Relaxed point defects in CsMg4Ga5Te12 (P1)

Each is one defect in a periodic cell, named by the atoms that it adds and removes. Nearby atoms may have rearranged, and its site needn't be the most stable one. Unless it was free, the lattice is the bulk crystal's, which may come from another functional.

One interstitial Mg atom (Cs3Ga15Mg13Te36, charge +2), relaxed in r2SCAN:
67
Lattice="-5.7603 5.3319 8.4003 -6.6988 4.0658 -8.4278 -9.4683 -13.2933 8.4666" pbc="T T T"
Mg -5.01 1.339 -4.284
Ga -8.7 3.441 -3.718
Te -6.981 1.907 -2.454
Te -10.625 3.811 -1.938
Te -11.188 -3.372 -1.193
Te -5.995 -1.731 -0.665
Mg -5.559 3.412 -0.601
Mg -12.232 -5.803 -0.488
Cs -9.562 0.016 0.024
Cs -12.473 9.328 0.012
Ga -9.547 5.211 0.106
Te -13.162 1.818 0.478
Te -3.56 1.787 0.463
Te -7.723 3.629 1.19
Te -14.317 -5.639 1.424
Mg -4.76 -0.516 1.528
Mg -14.346 -0.422 1.586
Te -11.585 5.483 1.775
Te -8.628 -3.783 1.891
Te -2.686 -2.052 2.59
Te -12.252 -1.96 2.602
Ga -12.502 3.097 2.62
Ga -9.522 -6.152 2.667
Te -6.86 0.082 3.2
Te -16.437 0.125 3.272
Ga -6.749 4.829 3.279
Te -13.387 -9.348 3.424
Ga -3.879 -4.303 3.381
Ga -13.394 -4.182 3.437
Te -7.502 -7.575 3.636
Te -10.514 1.655 3.621
Te -17.099 -7.653 3.718
Mg -7.591 -2.431 4.144
Mg -17.125 -2.373 4.233
Te -11.336 -5.529 4.544
Te -4.726 3.611 4.49
Te -14.306 3.716 4.486
Ga -11.508 -0.547 4.72
Ga -5.805 1.245 5.245
Te -8.518 5.278 5.229
Te -5.496 -3.789 5.35
Ga -15.319 1.359 5.265
Ga -12.369 -7.797 5.369
Te -15.035 -3.757 5.402
Te -9.75 -2.069 5.916
Mg -16.221 -6.212 5.961
Mg -6.64 -6.237 5.987
Te -19.317 -2.019 5.997
Mg -9.738 2.79 6.027
Te -13.445 -0.161 6.493
Te -10.399 -9.288 6.559
Te -7.423 1.869 7.19
Te -14.048 -7.367 7.276
Te -18.374 -5.709 7.72
Te -8.784 -5.755 7.792
Mg -8.456 -0.6 7.887
Cs -12.312 -3.857 8.411
Ga -12.398 1.226 8.58
Ga -9.342 -8.001 8.905
Te -15.994 -2.124 8.945
Te -10.578 -0.312 9.709
Mg -17.169 -4.428 9.833
Te -11.474 -7.811 10.402
Ga -12.333 -10.257 11.087
Te -15.141 -5.992 11.121
Mg -17.17 -5.556 12.994
Ga -14.147 -4.396 13.204

One interstitial Mg atom (Cs3Ga15Mg13Te36, charge +1, atomic moments summing to 0.6 μB), relaxed in r2SCAN:
67
Lattice="-5.7603 5.3319 8.4003 -6.6988 4.0658 -8.4278 -9.4683 -13.2933 8.4666" pbc="T T T"
Mg -4.967 1.33 -4.318
Ga -8.689 3.428 -3.744
Te -6.971 1.865 -2.531
Te -10.626 3.786 -1.978
Te -11.189 -3.345 -1.181
Te -6.005 -1.741 -0.682
Mg -5.628 3.353 -0.601
Mg -12.223 -5.786 -0.465
Cs -9.57 0.005 -0.006
Ga -9.533 5.135 0.079
Te -13.166 1.814 0.483
Te -3.557 1.802 0.464
Te -7.871 3.392 1.085
Te -14.319 -5.619 1.435
Mg -4.768 -0.502 1.502
Mg -14.349 -0.413 1.612
Te -11.578 5.475 1.743
Te -8.646 -3.737 1.884
Te -2.689 -2.045 2.55
Te -12.266 -1.964 2.62
Ga -12.487 3.113 2.61
Ga -9.508 -6.112 2.695
Ga -6.801 4.774 3.133
Te -6.867 0.076 3.182
Te -16.447 0.113 3.288
Te -13.337 -9.364 3.438
Ga -3.874 -4.285 3.361
Ga -13.403 -4.191 3.464
Te -10.527 1.645 3.634
Te -17.084 -7.669 3.7
Te -7.415 -7.389 3.661
Mg -7.597 -2.418 4.142
Mg -17.144 -2.387 4.266
Te -4.736 3.581 4.496
Te -14.312 3.717 4.47
Te -11.356 -5.536 4.573
Ga -11.519 -0.548 4.732
Ga -5.776 1.245 5.216
Te -8.563 5.259 5.221
Te -5.472 -3.741 5.34
Ga -15.337 1.372 5.266
Ga -12.383 -7.82 5.406
Te -15.046 -3.774 5.43
Te -9.757 -2.072 5.925
Mg -16.234 -6.242 5.968
Mg -6.643 -6.157 6.048
Te -19.31 -1.944 6.01
Mg -9.721 2.816 6.02
Te -10.344 -9.224 6.547
Te -13.465 -0.157 6.498
Te -7.414 1.853 7.162
Te -14.084 -7.413 7.302
Te -18.337 -5.751 7.776
Te -8.8 -5.731 7.837
Mg -8.446 -0.594 7.875
Cs -5.766 5.264 8.366
Cs -12.354 -3.882 8.481
Ga -12.413 1.233 8.584
Ga -9.382 -8.012 8.904
Te -15.991 -2.1 8.986
Te -10.569 -0.297 9.689
Mg -17.082 -4.458 9.879
Te -11.49 -7.815 10.433
Ga -12.357 -10.27 11.123
Te -15.079 -5.933 11.215
Mg -17.111 -5.598 13.051
Ga -14.078 -4.279 13.124

One interstitial Ga atom (Cs3Ga16Mg12Te36, charge +3), relaxed in r2SCAN:
67
Lattice="-5.7603 5.3319 8.4003 -6.6988 4.0658 -8.4278 -9.4683 -13.2933 8.4666" pbc="T T T"
Mg -5.038 1.239 -4.25
Ga -8.692 3.411 -3.713
Te -6.975 1.887 -2.428
Te -10.62 3.798 -1.935
Te -11.181 -3.377 -1.202
Te -6.018 -1.709 -0.667
Mg -5.539 3.409 -0.601
Mg -12.232 -5.793 -0.485
Cs -9.583 0.01 0.016
Ga -9.548 5.199 0.105
Cs -12.446 9.288 0.064
Te -13.193 1.813 0.446
Te -3.517 1.784 0.428
Te -7.724 3.599 1.178
Te -14.29 -5.674 1.473
Mg -4.734 -0.517 1.513
Mg -14.39 -0.428 1.545
Te -11.587 5.461 1.773
Te -8.639 -3.76 1.873
Te -2.672 -2.06 2.584
Te -12.274 -1.935 2.575
Ga -12.529 3.071 2.602
Ga -9.521 -6.121 2.663
Te -6.84 0.089 3.178
Te -16.462 0.125 3.252
Ga -6.717 4.724 3.275
Ga -3.884 -4.3 3.375
Te -13.331 -9.406 3.525
Ga -13.396 -4.14 3.454
Te -7.466 -7.524 3.597
Te -10.511 1.674 3.599
Te -17.071 -7.69 3.732
Mg -7.585 -2.42 4.126
Mg -17.132 -2.359 4.246
Te -4.674 3.579 4.49
Te -14.314 3.711 4.47
Te -11.322 -5.462 4.554
Ga -11.519 -0.532 4.696
Ga -5.789 1.228 5.23
Ga -15.325 1.354 5.243
Te -5.498 -3.779 5.342
Te -8.418 5.333 5.261
Ga -12.385 -7.684 5.412
Te -15.044 -3.74 5.414
Te -9.744 -2.035 5.892
Mg -16.236 -6.195 5.956
Mg -6.615 -6.232 5.982
Te -19.34 -2.013 6.007
Mg -9.811 2.713 6.058
Te -10.43 -9.286 6.455
Te -13.451 -0.155 6.476
Te -7.419 1.916 7.152
Te -14.076 -7.336 7.313
Te -18.393 -5.716 7.712
Te -8.826 -5.86 7.759
Mg -8.459 -0.562 7.87
Cs -12.296 -3.797 8.381
Ga -12.411 1.235 8.567
Ga -9.321 -8.025 9.038
Te -16.001 -2.118 8.956
Te -10.579 -0.291 9.691
Mg -17.189 -4.418 9.8
Te -11.498 -7.83 10.43
Ga -12.296 -10.301 11.079
Te -15.257 -5.995 11.231
Ga -17.19 -5.556 13.015
Ga -14.061 -4.32 13.208

One interstitial Ga atom (Cs3Ga16Mg12Te36, charge +1), relaxed in r2SCAN:
67
Lattice="-5.7603 5.3319 8.4003 -6.6988 4.0658 -8.4278 -9.4683 -13.2933 8.4666" pbc="T T T"
Cs -6.695 4.037 -8.393
Mg -4.874 1.486 -4.337
Ga -8.681 3.459 -3.7
Te -6.982 1.887 -2.486
Te -10.616 3.829 -1.932
Te -11.194 -3.388 -1.19
Te -5.975 -1.747 -0.676
Mg -12.226 -5.844 -0.51
Mg -5.717 3.433 -0.531
Cs -9.55 0.032 0.018
Ga -9.561 5.236 0.138
Te -13.154 1.834 0.492
Te -3.723 1.794 0.715
Te -7.778 3.675 1.311
Te -14.329 -5.618 1.36
Mg -4.831 -0.629 1.595
Mg -14.333 -0.432 1.571
Te -11.597 5.508 1.81
Te -8.614 -3.81 1.898
Te -2.689 -2.053 2.613
Te -12.242 -1.956 2.601
Ga -12.481 3.112 2.635
Ga -9.513 -6.196 2.658
Te -13.444 -9.256 3.321
Te -16.412 0.11 3.278
Te -6.893 0.055 3.262
Ga -6.699 5.021 3.309
Ga -3.875 -4.313 3.392
Ga -13.398 -4.2 3.391
Te -17.065 -7.637 3.733
Te -7.542 -7.646 3.676
Te -10.516 1.659 3.655
Mg -7.618 -2.469 4.178
Mg -17.112 -2.402 4.212
Te -11.349 -5.544 4.512
Te -14.304 3.708 4.5
Te -4.745 3.668 4.557
Ga -11.51 -0.55 4.733
Te -8.455 5.392 5.222
Ga -12.38 -7.853 5.255
Ga -15.314 1.347 5.276
Ga -5.789 1.283 5.259
Te -15.016 -3.785 5.383
Te -5.501 -3.816 5.357
Te -9.769 -2.081 5.949
Mg -6.662 -6.274 5.979
Mg -16.183 -6.237 6.008
Te -19.295 -2.048 5.965
Mg -9.651 2.949 5.974
Ga -12.875 -10.674 6.398
Te -10.394 -9.349 6.486
Te -13.449 -0.186 6.508
Te -7.422 1.88 7.196
Te -13.998 -7.421 7.268
Te -18.329 -5.707 7.76
Te -8.785 -5.738 7.777
Mg -8.451 -0.586 7.886
Cs -12.344 -3.914 8.445
Ga -12.389 1.214 8.576
Ga -9.391 -8.061 8.732
Te -16.001 -2.166 8.947
Te -10.569 -0.322 9.716
Mg -17.159 -4.472 9.969
Te -11.444 -7.812 10.371
Te -15.059 -5.995 11.011
Ga -12.3 -10.178 11.238
Ga -14.233 -4.571 13.088

One interstitial Ga atom (Cs3Ga16Mg12Te36, charge +2, atomic moments summing to 0.6 μB), loosely relaxed in r2SCAN:
67
Lattice="-5.7603 5.3319 8.4003 -6.6988 4.0658 -8.4278 -9.4683 -13.2933 8.4666" pbc="T T T"
Mg -4.932 1.396 -4.299
Ga -8.683 3.454 -3.705
Te -6.977 1.889 -2.455
Te -10.611 3.831 -1.932
Te -11.197 -3.385 -1.184
Te -6.012 -1.746 -0.689
Mg -12.24 -5.83 -0.508
Mg -5.727 3.461 -0.544
Cs -9.584 0.018 0.027
Ga -9.564 5.239 0.139
Cs -12.379 9.298 0.073
Te -13.176 1.829 0.476
Te -3.706 1.811 0.611
Te -7.78 3.68 1.331
Te -14.324 -5.644 1.396
Mg -4.812 -0.666 1.553
Mg -14.365 -0.425 1.568
Te -11.607 5.5 1.806
Te -8.628 -3.809 1.891
Te -2.668 -2.056 2.604
Te -12.26 -1.944 2.588
Ga -12.51 3.097 2.624
Ga -9.522 -6.191 2.651
Te -6.862 0.073 3.21
Te -16.44 0.117 3.278
Ga -6.67 5.047 3.286
Ga -3.884 -4.313 3.387
Ga -13.408 -4.176 3.404
Te -13.407 -9.348 3.458
Te -10.525 1.671 3.645
Te -17.075 -7.642 3.715
Te -7.552 -7.638 3.68
Mg -7.612 -2.451 4.15
Mg -17.112 -2.383 4.251
Te -11.347 -5.509 4.512
Te -4.735 3.646 4.511
Te -14.316 3.708 4.492
Ga -11.522 -0.544 4.721
Ga -5.787 1.264 5.237
Ga -12.406 -7.777 5.281
Te -5.508 -3.805 5.347
Ga -15.331 1.35 5.273
Te -8.45 5.366 5.253
Te -15.018 -3.776 5.403
Te -9.761 -2.062 5.92
Mg -6.652 -6.267 5.98
Mg -16.196 -6.224 5.996
Te -19.326 -2.055 5.983
Mg -9.702 2.878 6.012
Ga -12.581 -10.799 6.415
Te -10.389 -9.249 6.462
Te -13.458 -0.175 6.498
Te -7.41 1.89 7.179
Te -14.013 -7.402 7.286
Te -8.798 -5.765 7.77
Te -18.336 -5.707 7.759
Mg -8.46 -0.577 7.873
Cs -12.331 -3.867 8.437
Ga -12.404 1.206 8.577
Ga -9.364 -8.048 8.823
Te -16.038 -2.174 8.959
Te -10.572 -0.317 9.709
Mg -17.187 -4.473 9.98
Te -11.452 -7.78 10.384
Te -15.057 -5.979 10.991
Ga -12.276 -10.155 11.195
Ga -14.212 -4.58 13.062

Te in place of one Cs atom (Cs2Ga15Mg12Te37, charge +1), loosely relaxed in r2SCAN:
66
Lattice="-5.7603 5.3319 8.4003 -6.6988 4.0658 -8.4278 -9.4683 -13.2933 8.4666" pbc="T T T"
Mg -4.839 1.532 -4.29
Ga -8.735 3.437 -3.773
Te -7.011 1.924 -2.528
Te -10.706 3.856 -2.013
Te -11.163 -3.333 -1.144
Te -6.031 -1.761 -0.687
Mg -5.675 3.406 -0.613
Mg -12.104 -5.761 -0.278
Cs -9.546 0.112 0.029
Ga -9.791 5.146 0.124
Te -3.693 1.769 0.413
Te -13.229 1.831 0.524
Te -7.787 3.82 1.212
Te -14.36 -5.627 1.382
Mg -4.829 -0.527 1.502
Mg -14.369 -0.467 1.583
Te -8.615 -3.826 1.938
Te -11.691 5.552 1.852
Te -2.763 -2.073 2.56
Te -12.239 -1.959 2.61
Ga -9.465 -6.194 2.748
Ga -12.522 3.121 2.653
Te -6.915 0.084 3.195
Te -13.536 -9.205 3.35
Te -16.453 0.08 3.326
Ga -3.93 -4.3 3.387
Ga -13.315 -4.246 3.394
Ga -6.877 5.071 3.376
Te -17.217 -7.678 3.554
Te -10.536 1.699 3.667
Te -7.549 -7.702 3.791
Mg -16.92 -2.562 3.987
Mg -7.621 -2.42 4.178
Te -4.811 3.67 4.433
Te -14.358 3.71 4.504
Te -11.336 -5.652 4.583
Ga -11.498 -0.528 4.738
Ga -5.905 1.339 5.221
Ga -12.375 -8.017 5.346
Ga -15.311 1.347 5.315
Te -8.491 5.55 5.324
Te -14.957 -3.821 5.384
Te -5.538 -3.81 5.373
Mg -16.074 -6.326 5.666
Te -9.783 -2.08 5.949
Te -19.023 -1.797 5.878
Mg -6.667 -6.255 6.049
Mg -9.645 3.084 5.955
Te -13.455 -0.198 6.508
Te -10.547 -9.618 6.623
Te -14.073 -7.409 7.242
Te -7.457 1.936 7.2
Te -18.102 -5.792 7.838
Te -8.821 -5.784 7.79
Te -19.829 -3.598 7.86
Mg -8.486 -0.536 7.872
Cs -12.317 -3.959 8.493
Ga -9.455 -8.147 8.626
Ga -12.4 1.211 8.587
Te -15.891 -2.161 9.007
Te -10.611 -0.355 9.729
Mg -17.152 -4.342 10.131
Te -11.499 -7.867 10.292
Ga -12.493 -10.264 11.022
Te -15.081 -5.989 11.08
Ga -14.484 -4.525 13.166

Te in place of one Cs atom (Cs2Ga15Mg12Te37, charge +3), loosely relaxed in r2SCAN:
66
Lattice="-5.7603 5.3319 8.4003 -6.6988 4.0658 -8.4278 -9.4683 -13.2933 8.4666" pbc="T T T"
Te -9.203 1.904 -5.799
Mg -5.252 2.094 -4.459
Ga -8.75 3.458 -3.691
Te -7.028 1.895 -2.449
Te -10.645 3.79 -1.876
Te -11.187 -3.469 -1.135
Mg -5.599 3.535 -0.79
Te -5.943 -1.79 -0.651
Mg -12.268 -5.903 -0.461
Ga -9.281 5.135 0.013
Cs -9.548 -0.119 0.108
Te -3.761 1.829 0.612
Te -13.081 1.884 0.573
Te -7.553 3.506 1.172
Te -14.361 -5.682 1.435
Mg -4.669 -0.837 1.588
Mg -14.283 -0.442 1.611
Te -8.56 -3.858 1.93
Te -10.95 5.138 2.293
Te -12.208 -2.022 2.648
Ga -9.528 -6.229 2.676
Ga -12.454 2.823 2.874
Te -13.499 -8.994 3.116
Te -6.696 0.066 3.23
Ga -6.666 4.96 3.156
Te -16.382 0.115 3.296
Ga -3.795 -4.376 3.435
Ga -13.39 -4.244 3.431
Te -17.121 -7.659 3.712
Te -7.58 -7.696 3.75
Te -10.414 1.441 3.753
Mg -7.521 -2.479 4.161
Mg -17.13 -2.374 4.245
Te -9.047 5.336 4.5
Te -11.314 -5.573 4.571
Te -14.258 3.634 4.62
Te -4.763 3.698 4.556
Ga -11.462 -0.725 4.831
Ga -12.508 -7.847 5.182
Ga -5.759 1.309 5.31
Te -15.025 -3.756 5.391
Te -5.431 -3.848 5.383
Ga -15.293 1.254 5.353
Mg -6.61 -6.303 6.017
Mg -16.226 -6.185 5.969
Te -19.325 -2.145 6.022
Te -9.609 -2.129 6.013
Mg -9.637 2.852 6.025
Te -10.409 -9.28 6.52
Te -13.402 -0.271 6.574
Te -13.991 -7.33 7.228
Te -7.308 2.023 7.276
Te -11.007 -11.81 7.484
Te -18.379 -5.739 7.746
Te -8.766 -5.748 7.795
Mg -8.38 -0.498 7.922
Cs -12.308 -3.846 8.465
Ga -12.339 1.149 8.614
Ga -9.294 -8.008 8.897
Te -15.968 -2.174 8.937
Te -10.5 -0.363 9.755
Mg -17.163 -4.463 9.908
Te -11.465 -7.778 10.365
Te -15.106 -6 11.008
Ga -12.275 -10.119 11.255
Ga -14.181 -4.67 13.101

Te in place of one Cs atom (Cs2Ga15Mg12Te37, charge -1), loosely relaxed in r2SCAN:
66
Lattice="-5.7603 5.3319 8.4003 -6.6988 4.0658 -8.4278 -9.4683 -13.2933 8.4666" pbc="T T T"
Mg -4.782 1.56 -4.33
Ga -8.658 3.437 -3.701
Te -6.915 1.901 -2.495
Te -10.604 3.802 -1.92
Te -11.197 -3.345 -1.155
Te -5.95 -1.748 -0.659
Mg -5.571 3.38 -0.546
Mg -12.234 -5.776 -0.343
Cs -9.528 0.088 0.053
Ga -9.486 5.156 0.161
Te -3.568 1.727 0.46
Te -13.237 1.819 0.553
Te -7.67 3.629 1.326
Te -14.399 -5.72 1.407
Mg -14.404 -0.481 1.6
Mg -4.734 -0.541 1.55
Te -11.537 5.484 1.828
Te -8.622 -3.755 1.904
Te -2.672 -2.094 2.616
Ga -9.599 -6.126 2.669
Te -12.267 -1.911 2.655
Ga -12.451 3.132 2.654
Te -13.529 -9.194 3.257
Te -6.792 0.078 3.282
Ga -3.888 -4.303 3.405
Ga -13.45 -4.216 3.367
Te -16.488 0.017 3.359
Ga -6.777 5.043 3.392
Te -17.129 -7.679 3.659
Te -7.628 -7.571 3.663
Te -10.484 1.697 3.697
Mg -17.032 -2.627 4.09
Mg -7.596 -2.42 4.182
Te -11.399 -5.595 4.541
Te -14.332 3.668 4.512
Te -4.702 3.697 4.51
Ga -11.484 -0.51 4.749
Ga -12.335 -8.018 5.245
Ga -15.332 1.31 5.318
Ga -5.746 1.343 5.312
Te -8.455 5.555 5.3
Te -15.023 -3.837 5.448
Te -5.533 -3.842 5.371
Te -19.203 -1.712 5.837
Mg -16.17 -6.356 5.954
Mg -6.707 -6.29 6
Te -9.754 -2.063 5.961
Mg -9.564 3.103 5.959
Te -10.562 -9.584 6.503
Te -13.437 -0.193 6.533
Te -13.981 -7.466 7.215
Te -7.396 1.937 7.23
Te -20.872 -2.971 7.554
Te -18.264 -5.834 7.715
Te -8.811 -5.853 7.814
Mg -8.449 -0.519 7.879
Cs -12.363 -4.018 8.463
Ga -9.464 -8.252 8.605
Ga -12.387 1.232 8.594
Te -16.009 -2.15 8.947
Te -10.583 -0.333 9.729
Mg -17.269 -4.466 9.916
Te -11.476 -7.908 10.309
Te -15.124 -5.966 10.995
Ga -12.42 -10.307 11.095
Ga -14.479 -4.428 13.04

Te in place of one Cs atom (Cs2Ga15Mg12Te37, charge -3), loosely relaxed in r2SCAN:
66
Lattice="-5.7603 5.3319 8.4003 -6.6988 4.0658 -8.4278 -9.4683 -13.2933 8.4666" pbc="T T T"
Mg -4.905 1.642 -4.426
Ga -8.672 3.535 -3.774
Te -6.95 2.015 -2.507
Te -10.617 3.944 -1.992
Te -11.205 -3.446 -1.185
Te -5.961 -1.744 -0.674
Mg -12.245 -5.916 -0.494
Mg -5.679 3.525 -0.524
Cs -9.527 0.073 -0.016
Ga -9.587 5.475 0.035
Te -13.135 1.817 0.491
Te -3.706 1.857 0.521
Te -12.031 8.788 0.693
Te -7.869 3.818 1.243
Te -14.301 -5.677 1.406
Mg -4.726 -0.522 1.514
Mg -14.253 -0.45 1.563
Te -11.711 5.972 1.567
Te -8.575 -3.834 1.924
Ga -12.203 3.34 2.519
Te -2.7 -2.08 2.601
Te -12.183 -1.993 2.63
Ga -9.534 -6.203 2.735
Te -13.749 -9.143 3.057
Te -6.83 0 3.209
Te -16.339 0.092 3.269
Ga -13.289 -4.282 3.393
Ga -6.896 5.093 3.358
Ga -3.886 -4.296 3.452
Te -7.578 -7.697 3.746
Te -17.197 -7.509 3.69
Te -10.506 1.542 3.696
Mg -7.62 -2.473 4.209
Mg -17.07 -2.422 4.192
Te -14.288 3.71 4.451
Te -4.861 3.733 4.516
Te -11.335 -5.671 4.579
Ga -11.44 -0.623 4.786
Ga -12.337 -8.253 5.178
Ga -5.845 1.335 5.214
Te -8.624 5.566 5.239
Te -14.94 -3.774 5.347
Ga -15.278 1.396 5.264
Te -5.551 -3.855 5.409
Mg -16.056 -6.276 5.937
Te -19.232 -2.081 5.923
Mg -9.669 3.052 5.853
Mg -6.689 -6.315 6.018
Te -9.745 -2.205 6.023
Te -13.429 -0.175 6.528
Te -10.423 -9.656 6.693
Te -7.527 1.862 7.114
Te -13.921 -7.434 7.204
Te -18.14 -5.594 7.588
Te -8.767 -5.835 7.842
Mg -8.419 -0.626 7.886
Cs -12.366 -4.041 8.511
Ga -12.346 1.214 8.589
Ga -9.401 -8.219 8.677
Te -15.973 -2.165 8.989
Te -10.551 -0.331 9.732
Mg -17.294 -4.428 9.96
Te -11.425 -7.811 10.366
Ga -12.48 -10.155 11.13
Te -15.192 -5.921 11.106
Ga -14.325 -4.589 13.263

Te in place of one Cs atom (Cs2Ga15Mg12Te37, charge +2, atomic moments summing to 0.6 μB), loosely relaxed in r2SCAN:
66
Lattice="-5.7603 5.3319 8.4003 -6.6988 4.0658 -8.4278 -9.4683 -13.2933 8.4666" pbc="T T T"
Mg -4.859 1.596 -4.27
Ga -8.728 3.461 -3.774
Te -7.037 1.913 -2.528
Te -10.713 3.847 -2.02
Te -11.142 -3.33 -1.137
Te -6.014 -1.777 -0.692
Mg -5.731 3.437 -0.613
Mg -12.097 -5.76 -0.282
Cs -9.553 0.096 0.018
Ga -9.786 5.18 0.082
Te -3.747 1.804 0.423
Te -13.224 1.812 0.515
Te -7.846 3.802 1.233
Te -14.353 -5.631 1.38
Mg -4.83 -0.515 1.479
Mg -14.372 -0.493 1.577
Te -8.611 -3.826 1.941
Te -11.688 5.539 1.857
Te -2.765 -2.084 2.573
Te -12.225 -1.969 2.6
Ga -12.534 3.096 2.644
Ga -9.461 -6.204 2.746
Te -6.912 0.088 3.224
Te -13.537 -9.182 3.338
Te -16.455 0.084 3.316
Ga -13.304 -4.256 3.398
Ga -3.928 -4.321 3.394
Ga -6.88 5.084 3.365
Te -17.219 -7.669 3.539
Te -10.505 1.687 3.665
Te -7.538 -7.706 3.79
Mg -16.918 -2.562 3.984
Mg -7.624 -2.435 4.193
Te -4.815 3.701 4.447
Te -14.343 3.695 4.51
Te -11.326 -5.659 4.586
Ga -11.501 -0.539 4.729
Ga -5.868 1.367 5.231
Ga -15.316 1.332 5.311
Te -8.525 5.542 5.304
Ga -12.377 -8.018 5.354
Te -14.944 -3.805 5.381
Te -5.528 -3.815 5.381
Mg -16.069 -6.305 5.652
Te -19.028 -1.787 5.872
Te -9.782 -2.076 5.957
Mg -9.628 3.072 5.965
Mg -6.661 -6.271 6.055
Te -13.45 -0.196 6.503
Te -10.558 -9.634 6.617
Te -14.09 -7.407 7.239
Te -7.412 1.927 7.24
Te -18.105 -5.769 7.82
Te -8.821 -5.799 7.783
Te -19.818 -3.557 7.89
Mg -8.489 -0.549 7.891
Cs -12.317 -3.979 8.494
Ga -9.452 -8.165 8.618
Ga -12.401 1.196 8.585
Te -15.879 -2.157 8.999
Te -10.618 -0.37 9.739
Mg -17.145 -4.334 10.127
Te -11.495 -7.867 10.285
Ga -12.496 -10.243 11.031
Te -15.083 -5.991 11.074
Ga -14.482 -4.525 13.165

Te in place of one Cs atom (Cs2Ga15Mg12Te37, charge -2, atomic moments summing to 0.6 μB), loosely relaxed in r2SCAN:
66
Lattice="-5.7603 5.3319 8.4003 -6.6988 4.0658 -8.4278 -9.4683 -13.2933 8.4666" pbc="T T T"
Te -6.485 3.583 -7.25
Mg -4.945 1.73 -4.543
Ga -8.661 3.476 -3.818
Te -6.93 1.982 -2.552
Te -10.618 3.877 -2.032
Te -11.192 -3.435 -1.203
Te -5.952 -1.752 -0.693
Mg -5.627 3.478 -0.581
Mg -12.256 -5.9 -0.497
Cs -9.508 0.072 -0.044
Ga -9.573 5.291 0.064
Te -13.181 1.805 0.462
Te -3.645 1.827 0.461
Te -7.774 3.73 1.232
Te -14.302 -5.675 1.425
Mg -4.676 -0.541 1.483
Mg -14.29 -0.483 1.554
Te -11.64 5.501 1.73
Te -8.58 -3.829 1.894
Te -2.598 -2.116 2.504
Te -12.193 -1.98 2.618
Ga -12.42 3.098 2.589
Ga -9.53 -6.197 2.715
Te -6.796 0.004 3.177
Te -16.373 0.085 3.248
Te -13.497 -9.031 3.334
Ga -6.875 5.089 3.333
Ga -13.323 -4.261 3.416
Ga -3.93 -4.238 3.397
Te -10.471 1.63 3.645
Te -7.585 -7.697 3.724
Te -17.167 -7.55 3.674
Mg -7.6 -2.465 4.166
Mg -17.12 -2.42 4.189
Te -14.312 3.7 4.45
Te -4.825 3.712 4.467
Te -11.288 -5.566 4.606
Ga -11.467 -0.553 4.739
Ga -5.817 1.33 5.193
Ga -15.299 1.359 5.245
Te -8.626 5.623 5.164
Ga -12.231 -8.036 5.373
Te -5.574 -3.868 5.409
Te -14.991 -3.766 5.364
Te -19.272 -2.075 5.942
Mg -9.616 3.128 5.863
Mg -6.692 -6.328 6
Mg -16.15 -6.242 5.987
Te -9.726 -2.071 5.965
Te -13.431 -0.181 6.495
Te -10.435 -9.615 6.671
Te -7.453 1.938 7.113
Te -13.976 -7.375 7.266
Te -18.315 -5.664 7.689
Te -8.773 -5.835 7.818
Mg -8.435 -0.521 7.877
Cs -12.359 -3.969 8.49
Ga -12.348 1.208 8.562
Ga -9.394 -8.205 8.697
Te -15.985 -2.16 8.974
Te -10.576 -0.354 9.712
Mg -17.277 -4.431 9.973
Te -11.439 -7.817 10.349
Ga -12.456 -10.185 11.073
Te -15.154 -5.935 11.063
Ga -14.336 -4.592 13.22

Te in place of one Mg atom (Cs3Ga15Mg11Te37, charge +2), relaxed in r2SCAN:
66
Lattice="-5.7603 5.3319 8.4003 -6.6988 4.0658 -8.4278 -9.4683 -13.2933 8.4666" pbc="T T T"
Mg -4.794 1.447 -4.269
Ga -8.662 3.415 -3.696
Te -6.892 1.918 -2.482
Te -10.601 3.803 -1.918
Te -11.195 -3.378 -1.192
Te -5.958 -1.739 -0.672
Mg -12.319 -5.783 -0.542
Mg -5.579 3.409 -0.547
Cs -0.092 -0.002 0.013
Cs -9.533 0.056 0.036
Ga -9.588 5.152 0.183
Te -13.16 1.841 0.508
Te -3.602 1.764 0.514
Te -14.385 -5.616 1.34
Te -7.698 3.696 1.292
Mg -14.337 -0.455 1.548
Mg -4.786 -0.545 1.561
Te -8.61 -3.787 1.894
Te -11.571 5.508 1.863
Te -2.684 -2.056 2.611
Te -12.241 -1.973 2.61
Ga -9.467 -6.138 2.728
Ga -12.481 3.093 2.664
Te -6.869 0.067 3.245
Te -16.411 0.119 3.264
Te -13.651 -9.163 3.352
Ga -3.874 -4.31 3.395
Ga -13.42 -4.21 3.364
Ga -6.77 4.971 3.406
Te -17.115 -7.651 3.737
Te -7.547 -7.666 3.686
Te -10.526 1.644 3.695
Mg -17.126 -2.391 4.172
Mg -7.61 -2.443 4.183
Te -11.38 -5.613 4.503
Te -4.706 3.607 4.521
Te -14.303 3.723 4.517
Ga -11.523 -0.579 4.757
Ga -12.353 -7.933 5.346
Ga -5.803 1.254 5.274
Ga -15.323 1.364 5.264
Te -8.406 5.521 5.327
Te -15.023 -3.756 5.369
Te -5.496 -3.796 5.359
Mg -16.157 -6.217 5.927
Mg -6.656 -6.243 5.977
Te -19.311 -2.058 5.96
Te -9.77 -2.101 5.954
Mg -9.606 3.038 5.954
Te -10.535 -9.52 6.529
Te -13.474 -0.164 6.544
Te -7.413 1.885 7.208
Te -14.031 -7.398 7.251
Te -18.492 -5.744 7.601
Te -8.799 -5.758 7.743
Mg -8.462 -0.582 7.89
Cs -12.257 -3.947 8.432
Ga -9.467 -8.094 8.615
Ga -12.352 1.235 8.594
Te -15.882 -2.03 8.85
Te -10.576 -0.336 9.734
Te -17.168 -4.479 9.98
Te -11.459 -7.839 10.355
Ga -12.35 -10.238 11.092
Te -14.899 -6.085 11.123
Ga -14.291 -4.491 13.237
